Relaxed structures: I-4 Hg2GeSe4(001) on Ia-3d Y3Al5O12(100)

4 cells of Hg2GeSe4(001) on 1 of Y3Al5O12(100), with [010] along [001]; the film is strained by +4.6% and +4.6% in the plane and −5.2% along its normal. The learned potential PET-MAD placed the film on the substrate, for up to three pairs of terminations. DFT then relaxed up to 6 Å on each side of the interface, with the rest of the substrate held and the rest of the film rigid, and the same atoms of each slab alone.

The interface (70 Al, 16 Ge, 32 Hg, 168 O, 64 Se and 42 Y atoms), relaxed in r2SCAN+rVV10:
392
Lattice="11.9803 0 0 0 11.9803 0 0 0 56" pbc="T T F"
O 3.439 8.163 6.859
Y 3.051 6.218 7.14
O 6.467 0.231 7.399
O 0.71 5.678 7.446
O 5.258 6.114 7.506
Al 8.243 7.058 7.514
O 7.055 8.278 7.779
O 9.736 7.795 7.954
O 1.259 9.338 8.04
O 10.672 3.393 8.104
O 8.181 5.45 8.057
O 4.756 2.677 8.2
Al 3.095 9.035 8.338
O 2.216 1.452 8.353
Al 6.03 1.472 8.468
Y 6.052 10.543 8.536
O 3.797 10.694 8.451
Al 11.917 4.566 8.58
Al 5.759 7.373 8.615
Y 0.175 7.465 8.601
Y 5.931 4.468 8.719
Y 0.064 1.6 8.79
O 7.38 2.679 8.886
Al 9.174 2.773 8.861
Al 3.051 2.941 8.864
O 9.759 1.133 9.027
O 3.469 4.728 8.979
Al 9.351 9.175 9.03
O 2.385 7.197 9.077
O 8.444 10.629 9.064
O 1.111 3.478 9.348
O 4.723 8.543 9.352
Al 0.687 10.15 9.423
O 11.034 9.409 9.554
O 11.26 5.708 9.817
Y 3.119 0.079 9.927
O 5.476 0.472 9.881
O 6.52 6.376 9.922
O 0.582 11.776 9.896
Al 9.02 11.941 10.076
Al 2.938 5.939 10.156
Y 8.964 5.95 10.173
O 2.216 9.74 10.44
O 9.313 3.623 10.478
O 8.681 8.306 10.479
O 3.353 2.392 10.556
O 6.375 10.197 11.048
O 11.594 1.82 11.102
O 5.647 4.16 11.053
O 0.379 7.727 11.136
O 7.821 0.639 11.257
O 1.749 5.366 11.333
O 4.16 6.527 11.301
O 10.181 11.38 11.327
Al 5.993 0 11.612
Y 4.468 9.026 11.564
Al 0 0.039 11.704
Y 1.491 2.988 11.707
Al 4.508 2.977 11.716
Y 7.472 2.958 11.726
Al 10.475 3.022 11.698
Al 5.955 6.003 11.657
Al 11.968 5.985 11.664
Al 7.481 8.982 11.663
Y 10.499 8.947 11.805
Al 1.444 8.953 11.792
O 7.78 5.383 12.032
O 4.196 11.361 11.997
O 1.763 0.623 12.076
O 10.187 6.591 12.053
O 5.641 1.784 12.336
O 11.581 4.232 12.297
O 6.319 7.794 12.276
O 0.322 10.181 12.355
O 9.354 2.389 12.89
O 3.363 3.601 12.89
O 2.627 8.379 12.89
O 8.617 9.591 12.89
Al 2.995 0 13.175
Y 8.985 0 13.175
Y 2.995 5.99 13.175
Al 8.985 5.99 13.175
O 11.374 0.368 13.46
O 5.384 5.622 13.46
O 0.606 6.359 13.46
O 6.596 11.612 13.46
O 1.213 2.627 14.066
O 7.203 3.363 14.066
O 10.768 8.617 14.066
O 4.777 9.354 14.066
O 3.601 1.213 14.304
O 9.591 4.777 14.304
O 8.379 7.203 14.304
O 2.389 10.768 14.304
Al 0 1.498 14.672
Y 5.99 1.498 14.672
Al 2.995 2.995 14.672
Al 8.985 2.995 14.672
Y 0 4.493 14.672
Al 5.99 4.493 14.672
Al 0 7.488 14.672
Y 5.99 7.488 14.672
Al 2.995 8.985 14.672
Al 8.985 8.985 14.672
Y 0 10.483 14.672
Al 5.99 10.483 14.672
O 8.379 1.213 15.041
O 2.389 4.777 15.041
O 3.601 7.203 15.041
O 9.591 10.768 15.041
O 10.768 2.627 15.278
O 4.777 3.363 15.278
O 1.213 8.617 15.278
O 7.203 9.354 15.278
O 0.606 0.368 15.885
O 6.596 5.622 15.885
O 11.374 6.359 15.885
O 5.384 11.612 15.885
Y 2.995 0 16.17
Al 8.985 0 16.17
Al 2.995 5.99 16.17
Y 8.985 5.99 16.17
O 2.627 2.389 16.455
O 8.617 3.601 16.455
O 9.354 8.379 16.455
O 3.363 9.591 16.455
O 6.359 1.782 17.061
O 0.368 4.208 17.061
O 5.622 7.772 17.061
O 11.612 10.198 17.061
O 10.198 0.606 17.299
O 4.208 5.384 17.299
O 1.782 6.596 17.299
O 7.772 11.374 17.299
Al 0 0 17.667
Al 5.99 0 17.667
Al 1.498 2.995 17.667
Y 4.493 2.995 17.667
Al 7.488 2.995 17.667
Y 10.483 2.995 17.667
Al 0 5.99 17.667
Al 5.99 5.99 17.667
Y 1.498 8.985 17.667
Al 4.493 8.985 17.667
Y 7.488 8.985 17.667
Al 10.483 8.985 17.667
O 4.208 0.606 18.036
O 10.198 5.384 18.036
O 7.772 6.596 18.036
O 1.782 11.374 18.036
O 0.368 1.782 18.273
O 6.359 4.208 18.273
O 11.612 7.772 18.273
O 5.622 10.198 18.273
O 8.617 2.389 18.88
O 2.627 3.601 18.88
O 3.363 8.379 18.88
O 9.354 9.591 18.88
Al 2.995 0 19.165
Y 8.985 0 19.165
Y 2.995 5.99 19.165
Al 8.985 5.99 19.165
O 6.596 0.368 19.45
O 0.606 5.622 19.45
O 5.384 6.359 19.45
O 11.374 11.612 19.45
O 4.777 2.627 20.057
O 10.768 3.363 20.057
O 7.203 8.617 20.056
O 1.213 9.354 20.056
O 2.389 1.213 20.294
O 8.379 4.777 20.294
O 9.591 7.203 20.294
O 3.601 10.768 20.294
Y 0 1.498 20.662
Al 5.99 1.498 20.662
Al 2.995 2.995 20.662
Al 8.985 2.995 20.662
Al 0 4.493 20.662
Y 5.99 4.493 20.662
Y 0 7.488 20.662
Al 5.99 7.488 20.662
Al 2.995 8.985 20.662
Al 8.985 8.985 20.662
Al 0 10.483 20.662
Y 5.99 10.483 20.662
O 9.591 1.213 21.031
O 3.601 4.777 21.031
O 2.389 7.203 21.031
O 8.379 10.768 21.031
O 7.203 2.627 21.268
O 1.213 3.363 21.268
O 4.777 8.617 21.268
O 10.768 9.354 21.268
O 5.384 0.368 21.875
O 11.374 5.622 21.875
O 6.596 6.359 21.875
O 0.606 11.612 21.875
Y 2.995 0 22.16
Al 8.985 0 22.16
Al 2.995 5.99 22.16
Y 8.985 5.99 22.16
O 3.363 2.389 22.445
O 9.354 3.601 22.445
O 8.617 8.379 22.445
O 2.627 9.591 22.445
O 11.63 1.78 23.047
O 5.634 4.209 23.024
O 0.347 7.759 23.031
O 6.349 10.19 23.028
O 7.764 0.611 23.272
O 1.778 5.385 23.305
O 4.209 6.59 23.297
O 10.213 11.399 23.293
Al 0.026 0.001 23.639
Al 5.969 0.002 23.65
Y 1.502 3.007 23.644
Al 4.498 3.013 23.625
Y 7.471 2.99 23.632
Al 10.494 2.989 23.621
Al 1.499 8.946 23.611
Y 4.499 8.984 23.632
Y 10.47 8.973 23.636
Al 0.005 5.983 23.673
Al 5.972 5.99 23.671
Al 7.484 8.995 23.654
O 7.771 5.381 24.048
O 4.192 11.396 24.039
O 1.79 0.598 24.057
O 10.192 6.556 24.052
O 0.376 10.174 24.209
O 5.609 1.803 24.255
O 11.593 4.184 24.305
O 6.359 7.79 24.296
O 9.357 2.34 24.795
O 3.354 3.646 24.799
O 2.647 8.306 24.78
O 8.644 9.644 24.807
Y 8.977 0.014 25.153
Al 8.983 5.95 25.209
Al 3.009 0.011 25.258
Y 2.983 5.98 25.3
O 5.375 5.616 25.438
O 0.573 6.352 25.444
O 6.568 11.636 25.385
O 11.396 0.308 25.479
O 10.764 8.694 26.044
O 1.252 2.545 26.086
O 7.211 3.32 26.052
O 4.718 9.484 26.139
O 2.345 10.676 26.21
O 3.616 1.258 26.35
O 8.526 7.253 26.294
O 9.449 4.725 26.42
Al 9.029 2.919 26.489
Al 3.068 3.048 26.498
Al 2.945 8.946 26.471
Y 0.149 10.379 26.462
Y 5.889 1.538 26.618
Al 11.946 1.507 26.622
Al 8.945 9.064 26.598
Al 6.075 10.485 26.641
Al 6.037 4.513 26.677
Y 11.922 4.501 26.668
Y 5.984 7.474 26.651
Al 11.916 7.465 26.676
O 2.233 4.647 27.029
O 7.192 9.243 27.049
O 8.353 1.303 27.071
O 10.735 2.614 27.148
O 3.696 7.345 27.057
O 1.239 8.566 27.095
O 9.32 10.862 27.052
O 4.757 3.408 27.152
O 6.805 5.657 27.749
O 11.211 6.318 27.797
O 6.385 11.659 27.95
Al 8.17 11.825 28.077
Y 8.948 6.281 28.233
O 9.435 8.615 28.475
Hg 1.366 0.14 28.556
Hg 2.696 6.197 28.801
Se 9.447 9.99 29.63
Se 3.503 10.569 29.731
Se 7.15 1.673 29.954
Se 1.015 2.504 29.992
Se 6.814 7.59 30.029
Se 0.914 7.784 29.987
Se 9.917 4.256 30.092
Se 4.136 4.411 30.103
Hg 5.269 0.119 31.106
Ge 2.347 9.18 31.294
Ge 8.393 3.064 31.431
Ge 8.113 8.959 31.369
Ge 2.532 3.411 31.52
Hg 11.383 6.076 31.47
Hg 11.921 0.755 31.646
Hg 5.41 6.12 31.686
Se 7.145 10.679 32.673
Se 9.663 1.573 32.844
Se 3.542 1.651 32.763
Se 9.464 7.591 32.812
Se 3.539 7.786 32.837
Se 1.107 10.632 32.764
Se 7.267 4.526 32.955
Se 1.299 4.82 33.013
Hg 5.299 3.11 34.094
Hg 11.389 3.238 34.094
Hg 11.252 9.105 34.066
Hg 5.416 9.231 34.102
Se 0.897 1.375 35.336
Se 6.887 1.375 35.336
Se 3.858 5.012 35.328
Se 9.848 5.012 35.328
Se 0.897 7.365 35.336
Se 6.887 7.365 35.336
Se 3.858 11.002 35.328
Se 9.848 11.002 35.328
Ge 5.371 0.197 36.759
Ge 11.361 0.197 36.759
Hg 2.377 3.196 36.756
Hg 8.367 3.196 36.756
Ge 5.371 6.187 36.759
Ge 11.361 6.187 36.759
Hg 2.377 9.186 36.756
Hg 8.367 9.186 36.756
Se 4.193 1.708 38.187
Se 10.183 1.708 38.187
Se 0.558 4.674 38.186
Se 6.548 4.674 38.186
Se 4.193 7.698 38.187
Se 10.183 7.698 38.187
Se 0.558 10.664 38.186
Se 6.548 10.664 38.186
Hg 2.377 0.195 39.444
Hg 8.367 0.195 39.444
Hg 2.377 6.185 39.444
Hg 8.367 6.185 39.444
Se 0.863 2.017 40.7
Se 6.853 2.017 40.7
Se 3.892 4.37 40.707
Se 9.882 4.37 40.707
Se 0.863 8.007 40.7
Se 6.853 8.007 40.7
Se 3.892 10.36 40.707
Se 9.882 10.36 40.707
Hg 5.372 0.201 42.128
Hg 11.362 0.201 42.128
Ge 2.376 3.192 42.13
Ge 8.366 3.192 42.13
Hg 5.372 6.191 42.128
Hg 11.362 6.191 42.128
Ge 2.376 9.182 42.13
Ge 8.366 9.182 42.13
Se 3.553 1.679 43.558
Se 9.543 1.679 43.558
Se 1.198 4.703 43.558
Se 7.188 4.703 43.558
Se 3.553 7.669 43.558
Se 9.543 7.669 43.558
Se 1.198 10.694 43.558
Se 7.188 10.694 43.558
Hg 5.372 3.19 44.815
Hg 11.362 3.19 44.815
Hg 5.372 9.18 44.815
Hg 11.362 9.18 44.815
Se 6.85 1.309 46.062
Se 0.922 1.388 46.061
Se 3.83 4.989 46.058
Se 9.886 5.069 46.062
Se 6.85 7.299 46.062
Se 0.922 7.379 46.061
Se 3.83 10.979 46.058
Se 9.886 11.059 46.062
Hg 8.362 3.189 47.208
Hg 8.362 9.18 47.208
Ge 11.543 0.121 47.524
Ge 5.191 0.266 47.521
Ge 11.543 6.111 47.524
Ge 5.191 6.256 47.521
Hg 2.376 3.187 47.717
Hg 2.376 9.177 47.717
Se 10.281 1.737 48.906
Se 6.449 4.638 48.907
Se 10.281 7.728 48.906
Se 6.449 10.629 48.907
Se 4.126 1.666 49.008
Se 0.631 4.71 49.008
Se 4.126 7.656 49.008
Se 0.631 10.7 49.008
Hg 8.361 0.198 49.106
Hg 8.361 6.188 49.106

The strained slab of I-4 Hg2GeSe4(001) alone (16 Ge, 32 Hg and 64 Se atoms), relaxed in r2SCAN+rVV10:
112
Lattice="11.9803 0 0 0 11.9803 0 0 0 33.6" pbc="T T F"
Hg 2.385 0.249 7.232
Se 6.912 2.099 7.209
Se 9.698 4.478 7.172
Hg 2.385 6.241 7.233
Se 6.911 8.09 7.209
Se 9.697 10.469 7.172
Se 0.712 2.076 7.344
Se 0.713 8.069 7.346
Se 3.868 4.294 7.422
Se 3.87 10.284 7.426
Ge 8.473 3.154 8.634
Ge 8.473 9.144 8.635
Hg 6.645 0.218 8.769
Ge 2.259 3.219 8.822
Hg 11.079 5.98 8.777
Hg 6.644 6.209 8.77
Ge 2.259 9.21 8.825
Hg 11.079 11.97 8.776
Se 3.37 1.621 10.109
Se 3.371 7.612 10.112
Se 9.54 1.665 10.176
Se 1.092 4.786 10.191
Se 9.539 7.655 10.177
Se 1.09 10.777 10.193
Se 7.276 4.401 10.345
Se 7.276 10.392 10.346
Hg 5.125 3.029 11.421
Hg 5.125 9.02 11.422
Hg 11.338 3.191 11.479
Hg 11.337 9.18 11.48
Se 0.845 1.366 12.694
Se 6.836 1.366 12.694
Se 3.806 5.003 12.686
Se 9.797 5.003 12.686
Se 0.845 7.356 12.694
Se 6.836 7.356 12.694
Se 3.806 10.993 12.686
Se 9.797 10.993 12.686
Ge 5.319 0.188 14.116
Ge 11.309 0.188 14.116
Hg 2.325 3.187 14.114
Hg 8.315 3.187 14.114
Ge 5.319 6.178 14.116
Ge 11.309 6.178 14.116
Hg 2.325 9.177 14.114
Hg 8.315 9.177 14.114
Se 4.141 1.699 15.544
Se 10.131 1.699 15.544
Se 0.506 4.665 15.544
Se 6.496 4.665 15.544
Se 4.141 7.689 15.544
Se 10.131 7.689 15.544
Se 0.506 10.655 15.544
Se 6.496 10.655 15.544
Hg 2.325 0.185 16.801
Hg 8.315 0.185 16.801
Hg 2.325 6.175 16.801
Hg 8.315 6.175 16.801
Se 0.811 2.008 18.057
Se 6.802 2.008 18.057
Se 3.84 4.361 18.065
Se 9.831 4.361 18.065
Se 0.811 7.998 18.057
Se 6.802 7.998 18.057
Se 3.84 10.351 18.065
Se 9.831 10.351 18.065
Hg 5.32 0.192 19.486
Hg 11.31 0.192 19.486
Ge 2.324 3.183 19.488
Ge 8.314 3.183 19.488
Hg 5.32 6.182 19.486
Hg 11.31 6.182 19.486
Ge 2.324 9.173 19.488
Ge 8.314 9.173 19.488
Se 3.501 1.669 20.916
Se 9.492 1.669 20.916
Se 1.146 4.694 20.916
Se 7.136 4.694 20.916
Se 3.501 7.66 20.916
Se 9.492 7.66 20.916
Se 1.146 10.684 20.916
Se 7.136 10.684 20.916
Hg 5.32 3.18 22.173
Hg 11.31 3.18 22.173
Hg 5.32 9.171 22.173
Hg 11.31 9.171 22.173
Se 6.799 1.3 23.419
Se 0.87 1.379 23.419
Se 3.779 4.98 23.416
Se 9.834 5.06 23.419
Se 6.799 7.29 23.419
Se 0.87 7.369 23.419
Se 3.779 10.97 23.416
Se 9.834 11.05 23.419
Hg 8.31 3.18 24.565
Hg 8.31 9.17 24.565
Ge 11.492 0.112 24.882
Ge 5.139 0.257 24.879
Ge 11.492 6.102 24.882
Ge 5.139 6.247 24.879
Hg 2.325 3.177 25.075
Hg 2.325 9.168 25.075
Se 10.229 1.728 26.264
Se 6.398 4.629 26.265
Se 10.229 7.718 26.264
Se 6.398 10.619 26.265
Se 4.074 1.657 26.366
Se 0.579 4.7 26.365
Se 4.074 7.647 26.366
Se 0.579 10.691 26.365
Hg 8.31 0.189 26.464
Hg 8.31 6.179 26.464
